Relaxed crystal structures

Ca2InPN4 (Pmn21), relaxed in LDA:
{"group": "Pmn2_1", "cell": {"a": 6.552, "b": 6.304, "c": 5.32}, "sites": [["Ca", "4b", 0.2455, 0.1747, 0], ["In", "2a", 0, 0.3576, 0.4847], ["P", "2a", 0, 0.6643, 0.9749], ["N", "2a", 0, 0.4221, 0.0895], ["N", "2a", 0, 0.6459, 0.6692], ["N", "4b", 0.2061, 0.808, 0.0575]]}

Zn2GaAsN4 (Pmn21), relaxed in r2SCAN:
{"group": "Pmn2_1", "cell": {"a": 6.254, "b": 5.593, "c": 5.206}, "sites": [["Zn", "4b", 0.2487, 0.1668, 0], ["Ga", "2a", 0, 0.345, 0.5006], ["As", "2a", 0, 0.6651, 0.9992], ["N", "2a", 0, 0.3666, 0.1277], ["N", "2a", 0, 0.6599, 0.6541], ["N", "4b", 0.2377, 0.8208, 0.1092]]}
